Relaxed structures from a DFT study of interstitial Ti in SiC (P63mc)

They can include metastable forms and reference structures, such as a clean host or a free molecule. Learned potentials proposed many of the starting structures, and made any amorphous part.

A periodic cell (C200Si200Ti, net moment 2 μB), relaxed in r2SCAN:
401
Lattice="15.3893 0 0 -7.6947 13.3275 0 0 0 20.1545" pbc="T T T"
Si 6.157 0.001 -0.001
Si 9.234 0.001 0.001
Si 12.311 0.001 -0.001
Si -1.54 2.666 -0.001
Si 1.539 2.666 -0.001
Si 4.617 2.666 0
Si 7.695 2.666 0.001
Si 10.772 2.665 0.001
Si -3.078 5.331 -0.001
Si -0.001 5.331 0
Si 3.077 5.331 0
Si 6.155 5.331 -0.001
Si 9.234 5.331 -0.001
Si -1.539 7.996 -0.001
Si 1.539 7.997 0
Si 4.616 7.997 -0.001
Si 0.001 10.662 0
Si 3.078 10.662 -0.001
C 0.003 0.002 1.882
C 3.077 0.002 1.883
C 6.156 0.001 1.891
C 9.235 0.001 1.893
C 12.313 0 1.89
C -1.539 2.666 1.89
C 1.539 2.667 1.889
C 4.617 2.667 1.89
C 7.696 2.666 1.893
C 10.771 2.665 1.893
C -3.078 5.331 1.89
C 0 5.331 1.89
C 3.078 5.332 1.89
C 6.156 5.332 1.89
C 9.234 5.333 1.89
C -4.614 7.999 1.882
C -1.538 7.997 1.889
C 1.539 7.997 1.89
C 4.617 7.997 1.889
C 7.693 7.999 1.882
C -6.155 10.663 1.883
C -3.076 10.661 1.883
C 0.001 10.662 1.89
C 3.078 10.662 1.89
C 6.156 10.66 1.882
Si 0 1.778 2.517
Si 3.078 1.778 2.518
Si 6.156 1.78 2.519
Si 9.233 1.777 2.527
Si 12.311 1.779 2.52
Si -1.539 4.443 2.521
Si 1.539 4.443 2.52
Si 4.617 4.444 2.521
Si 7.693 4.444 2.519
Si 10.774 4.442 2.52
Si -3.077 7.109 2.517
Si 0 7.108 2.52
Si 3.078 7.109 2.521
Si 6.156 7.11 2.517
Si 9.234 7.117 2.505
Si -4.616 9.775 2.512
Si -1.538 9.774 2.518
Si 1.54 9.773 2.521
Si 4.618 9.774 2.517
Si 7.696 9.775 2.512
Si -6.154 12.44 2.512
Si -3.083 12.437 2.507
Si 0.002 12.438 2.519
Si 3.078 12.438 2.519
Si 6.164 12.436 2.505
C 0.001 1.777 4.414
C 3.078 1.778 4.414
C 6.155 1.779 4.419
C 9.231 1.776 4.43
C 12.311 1.777 4.42
C -1.54 4.443 4.417
C 1.539 4.443 4.416
C 4.618 4.444 4.418
C 7.695 4.447 4.418
C 10.772 4.442 4.42
C -3.078 7.109 4.414
C 0 7.108 4.416
C 3.079 7.109 4.416
C 6.158 7.111 4.413
C 9.235 7.129 4.393
C -4.616 9.777 4.407
C -1.538 9.774 4.414
C 1.541 9.774 4.418
C 4.62 9.774 4.413
C 7.699 9.776 4.406
C -6.153 12.439 4.407
C -3.089 12.433 4.396
C 0.001 12.438 4.419
C 3.082 12.438 4.418
C 6.174 12.43 4.393
Si 3.075 0 5.032
Si -1.537 2.666 5.041
Si 1.539 2.666 5.039
Si 4.614 2.669 5.042
Si 7.694 2.67 5.048
Si -3.077 5.333 5.041
Si 0 5.331 5.04
Si 3.077 5.332 5.041
Si 6.154 5.337 5.042
Si 9.235 5.362 4.997
Si -4.614 8.005 5.031
Si -1.538 7.997 5.039
Si 1.54 7.996 5.041
Si 4.618 7.998 5.04
Si 7.695 8.005 5.031
Si -6.153 10.664 5.032
Si -3.08 10.66 5.032
Si 0.001 10.658 5.042
Si 3.082 10.658 5.042
Si 6.163 10.659 5.031
Si -7.687 13.326 5.031
Si -1.557 13.317 4.999
Si 1.542 13.326 5.048
Si 4.644 13.314 4.997
Si 10.768 2.663 5.057
C -1.534 2.664 6.93
C 1.539 2.666 6.928
C 4.612 2.669 6.932
C -3.077 5.337 6.93
C 0 5.331 6.929
C 3.076 5.333 6.93
C 6.15 5.345 6.932
C 9.235 5.448 6.873
C -4.612 8.017 6.919
C -1.539 7.997 6.928
C 1.539 7.994 6.93
C 4.618 7.998 6.928
C 7.693 8.016 6.92
C -6.152 10.665 6.922
C -3.084 10.657 6.921
C 0 10.657 6.932
C 3.087 10.651 6.932
C 6.171 10.651 6.92
C -7.675 13.322 6.919
C -4.625 13.325 6.921
C -1.616 13.283 6.877
C 4.719 13.271 6.873
C 7.68 2.691 6.954
C 10.774 2.667 6.961
C 1.553 13.303 6.954
Si 10.946 0.749 7.502
Si 7.533 0.795 7.511
Si 9.2 3.774 7.502
Si 1.543 0.888 7.558
Si 4.585 0.892 7.562
Si 13.895 0.887 7.559
Si 0.002 3.555 7.561
Si 3.072 3.557 7.561
Si 6.143 3.571 7.575
Si 12.318 3.558 7.57
Si -1.537 6.221 7.561
Si 1.538 6.219 7.561
Si 4.611 6.226 7.562
Si 7.674 6.26 7.563
Si 10.793 6.259 7.559
Si -3.076 8.889 7.558
Si 0 8.879 7.561
Si 3.08 8.877 7.562
Si 6.158 8.887 7.558
Si 9.235 8.894 7.558
Si -1.552 11.522 7.562
Si 1.547 11.532 7.575
Si 4.642 11.513 7.563
Si 7.703 11.548 7.558
Si -4.617 11.551 7.559
Ti 9.245 1.784 8.493
C 7.609 0.839 9.477
C 10.869 0.791 9.464
C 1.541 0.888 9.453
C 4.602 0.885 9.455
C 13.871 0.879 9.451
C -0.002 3.553 9.455
C 3.068 3.556 9.455
C 6.124 3.571 9.462
C 12.321 3.56 9.455
C 9.197 3.687 9.464
C -1.541 6.219 9.455
C 1.535 6.218 9.456
C 4.61 6.224 9.456
C 10.775 6.243 9.451
C 7.684 6.251 9.455
C -3.077 8.887 9.453
C -0.004 8.876 9.455
C 3.078 8.877 9.456
C 6.155 8.885 9.453
C 9.234 8.891 9.454
C -1.549 11.54 9.455
C 1.538 11.515 9.462
C 4.638 11.527 9.455
C 7.7 11.548 9.454
C -4.617 11.551 9.454
Si 1.535 2.665 10.078
Si 4.6 2.665 10.081
Si 7.644 2.71 10.118
Si 10.794 2.679 10.088
Si 13.852 2.659 10.077
Si -0.004 5.329 10.078
Si 3.074 5.332 10.079
Si 6.151 5.348 10.08
Si 12.306 5.336 10.077
Si 9.227 5.38 10.095
Si -4.615 8.009 10.08
Si -1.542 7.994 10.078
Si 1.538 7.993 10.079
Si 4.617 7.997 10.079
Si 7.69 8.013 10.082
Si -0.009 10.648 10.081
Si -6.154 10.663 10.08
Si -3.083 10.657 10.082
Si 3.09 10.65 10.08
Si 6.167 10.651 10.082
Si -7.683 13.323 10.08
Si -4.624 13.326 10.082
Si -1.57 13.31 10.097
Si 1.552 13.262 10.118
Si 4.655 13.298 10.095
C 1.536 2.664 11.968
C 4.611 2.664 11.969
C 7.687 2.67 11.981
C 10.769 2.664 11.964
C 13.849 2.661 11.965
C -0.003 5.33 11.967
C 3.076 5.331 11.968
C 6.154 5.337 11.969
C 9.229 5.35 11.98
C 12.307 5.332 11.965
C -4.619 8.001 11.97
C -1.542 7.995 11.968
C 1.537 7.995 11.968
C 4.617 7.997 11.969
C 7.695 8.003 11.972
C -6.155 10.663 11.97
C -3.082 10.661 11.971
C -0.004 10.658 11.969
C 3.082 10.658 11.969
C 6.161 10.659 11.972
C -7.692 13.324 11.97
C -4.62 13.326 11.971
C -1.553 13.32 11.981
C 1.538 13.319 11.981
C 4.631 13.314 11.98
Si -0.002 1.774 12.597
Si 3.074 1.775 12.599
Si 6.146 1.772 12.602
Si 9.231 1.776 12.583
Si 12.313 1.77 12.592
Si -1.543 4.44 12.594
Si 1.536 4.442 12.597
Si 4.615 4.443 12.597
Si 10.767 4.448 12.592
Si 7.693 4.456 12.602
Si -3.082 7.108 12.597
Si -0.003 7.107 12.597
Si 3.078 7.108 12.598
Si 6.157 7.112 12.6
Si 9.231 7.119 12.608
Si -4.618 9.775 12.601
Si -1.543 9.771 12.599
Si 1.539 9.772 12.597
Si 4.62 9.773 12.6
Si 7.696 9.775 12.602
Si -6.156 12.438 12.601
Si -3.088 12.434 12.608
Si -0.009 12.433 12.602
Si 3.088 12.432 12.602
Si 6.163 12.432 12.608
C -0.002 1.776 14.494
C 3.076 1.776 14.495
C 6.153 1.776 14.496
C 9.232 1.776 14.486
C 12.309 1.776 14.49
C -1.541 4.441 14.491
C 1.537 4.442 14.493
C 4.616 4.443 14.493
C 7.693 4.444 14.496
C 10.77 4.442 14.49
C -3.08 7.107 14.494
C -0.001 7.107 14.493
C 3.077 7.108 14.493
C 6.155 7.109 14.495
C 9.233 7.112 14.5
C -4.618 9.774 14.496
C -1.541 9.772 14.495
C 1.538 9.773 14.493
C 4.617 9.773 14.495
C 7.695 9.774 14.497
C -6.157 12.439 14.496
C -3.082 12.437 14.501
C -0.002 12.437 14.496
C 3.078 12.437 14.496
C 6.158 12.437 14.5
Si 0 0 15.119
Si 3.076 0 15.119
Si 6.153 -0.001 15.118
Si 9.233 0 15.114
Si 12.312 -0.001 15.116
Si 1.537 2.665 15.116
Si 4.615 2.666 15.117
Si 7.694 2.665 15.114
Si 10.77 2.664 15.112
Si 13.848 2.665 15.114
Si -0.002 5.33 15.115
Si 3.076 5.331 15.115
Si 6.154 5.332 15.117
Si 9.233 5.332 15.116
Si 12.309 5.33 15.114
Si -4.617 7.997 15.119
Si -1.54 7.995 15.116
Si 1.538 7.996 15.115
Si 4.616 7.996 15.117
Si 7.694 7.998 15.119
Si -6.156 10.662 15.118
Si -3.079 10.661 15.119
Si -0.001 10.661 15.117
Si 3.078 10.661 15.117
Si 6.156 10.661 15.119
C 0 0.001 17.007
C 3.077 0.001 17.008
C 6.155 0 17.008
C 9.233 0 17.005
C 12.311 0 17.006
C -1.54 2.665 17.005
C 1.538 2.666 17.005
C 4.616 2.666 17.007
C 7.694 2.665 17.005
C 10.771 2.665 17.004
C -0.001 5.331 17.005
C 3.077 5.331 17.006
C 6.155 5.331 17.007
C 9.233 5.331 17.006
C 12.31 5.33 17.005
C -4.616 7.996 17.007
C -1.539 7.996 17.005
C 1.538 7.996 17.006
C 4.615 7.996 17.006
C 7.694 7.997 17.008
C -6.156 10.662 17.007
C -3.078 10.662 17.008
C 0 10.661 17.007
C 3.077 10.662 17.007
C 6.155 10.662 17.008
Si 1.538 0.89 17.635
Si 4.617 0.889 17.636
Si 7.695 0.889 17.636
Si 10.772 0.889 17.635
Si 13.849 0.889 17.635
Si -0.001 3.554 17.635
Si 3.077 3.554 17.636
Si 6.156 3.554 17.636
Si 9.233 3.554 17.635
Si 12.31 3.553 17.634
Si -1.54 6.219 17.635
Si 1.538 6.219 17.635
Si 4.616 6.219 17.636
Si 7.694 6.219 17.635
Si 10.772 6.219 17.635
Si -3.077 8.884 17.635
Si 0 8.884 17.636
Si 3.077 8.885 17.636
Si 6.154 8.885 17.635
Si 9.233 8.885 17.635
Si -4.617 11.551 17.635
Si -1.539 11.551 17.636
Si 1.538 11.551 17.636
Si 4.616 11.551 17.635
Si 7.694 11.551 17.635
C 1.539 0.891 19.529
C 4.618 0.89 19.532
C 7.695 0.889 19.533
C 10.772 0.889 19.532
C 13.85 0.889 19.531
C -0.001 3.554 19.531
C 3.078 3.555 19.532
C 6.156 3.554 19.532
C 9.233 3.554 19.532
C 12.31 3.554 19.532
C -1.539 6.219 19.531
C 1.538 6.22 19.532
C 4.616 6.219 19.532
C 7.695 6.219 19.531
C 10.773 6.219 19.531
C -3.076 8.885 19.529
C 0 8.885 19.532
C 3.077 8.885 19.532
C 6.154 8.884 19.529
C 9.234 8.885 19.529
C -4.616 11.551 19.53
C -1.538 11.551 19.532
C 1.539 11.552 19.532
C 4.616 11.551 19.531
C 7.695 11.551 19.529
Si 0.001 0.002 20.149
Si 3.077 0.002 20.15
Si -4.615 7.997 20.149
Si 7.693 7.997 20.149
Si -6.155 10.663 20.15
Si -3.077 10.661 20.15
Si 6.155 10.661 20.149
